Relaxed crystal structures

TbBi2O4Cl (P4/mmm), relaxed in HSE06:
{"group": "P4/mmm", "cell": {"a": 3.86, "c": 9.019}, "sites": [["Tb", "1a", 0, 0, 0], ["Bi", "2h", 0.5, 0.5, 0.2759], ["O", "4i", 0, 0.5, 0.1545], ["Cl", "1b", 0, 0, 0.5]]}

Tb4O4(O2)Cl2 (R-3m), relaxed in HSE06:
{"group": "R-3m", "cell": {"a": 3.773, "c": 51.411}, "sites": [["Tb", "6c", 0, 0, 0.3716], ["Tb", "6c", 0, 0, 0.7609], ["O", "6c", 0, 0, 0.0142], ["O", "6c", 0, 0, 0.7166], ["O", "6c", 0, 0, 0.4159], ["Cl", "6c", 0, 0, 0.1283]]}

Tb4O4(O2)Cl2 (C2/m), relaxed in HSE06:
{"group": "C2/m", "cell": {"a": 6.618, "b": 3.812, "c": 16.805, "beta": 102.41}, "sites": [["Tb", "4i", 0.7799, 0, 0.1022], ["Tb", "4i", 0.5444, 0, 0.2758], ["O", "4i", 0.1054, 0, 0.024], ["O", "4i", 0.468, 0, 0.1355], ["O", "4i", 0.8588, 0, 0.2412], ["Cl", "4i", 0.2688, 0, 0.3814]]}

Tb3BiO6 (Ia-3), relaxed in HSE06:
{"group": "Ia-3", "cell": {"a": 10.772}, "sites": [["Bi", "8b", 0.25, 0.25, 0.25], ["Tb", "24d", 0.9685, 0, 0.25], ["O", "48e", 0.3942, 0.1476, 0.3813]]}

Tb7BiO12 (Pa-3), relaxed in HSE06:
{"group": "Pa-3", "cell": {"a": 10.721}, "sites": [["Bi", "4a", 0, 0, 0], ["Tb", "4b", 0.5, 0.5, 0.5], ["Tb", "24d", 0.2819, 0.0003, 0.2492], ["O", "24d", 0.1437, 0.1318, 0.8967], ["O", "24d", 0.6413, 0.6288, 0.402]]}

Tb3BiO7 (Cmcm), relaxed in HSE06:
{"group": "Cmcm", "cell": {"a": 7.535, "b": 10.654, "c": 7.617}, "sites": [["Tb", "4a", 0, 0, 0], ["Tb", "8g", 0.2336, 0.2647, 0.25], ["Bi", "4b", 0, 0.5, 0], ["O", "4c", 0, 0.1365, 0.25], ["O", "4c", 0, 0.4192, 0.25], ["O", "4c", 0, 0.8691, 0.25], ["O", "16h", 0.2049, 0.3743, 0.5299]]}

Tb7BiO12 (Pcca), relaxed in HSE06:
{"group": "Pcca", "cell": {"a": 10.721, "b": 10.721, "c": 10.721}, "sites": [["Bi", "4a", 0, 0, 0], ["Tb", "4b", 0, 0.5, 0], ["Tb", "4c", 0, 0.2846, 0.25], ["Tb", "4c", 0, 0.7792, 0.25], ["Tb", "4d", 0.25, 0, 0.2812], ["Tb", "4e", 0.25, 0.5, 0.2173], ["Tb", "8f", 0.282, 0.2523, -0.0007], ["O", "8f", 0.8976, 0.1326, 0.1447], ["O", "8f", 0.1311, 0.1449, 0.8975], ["O", "8f", 0.1448, 0.8961, 0.1309], ["O", "8f", 0.4012, 0.6283, 0.6402], ["O", "8f", 0.6296, 0.6401, 0.4013], ["O", "8f", 0.6402, 0.4027, 0.6299]]}
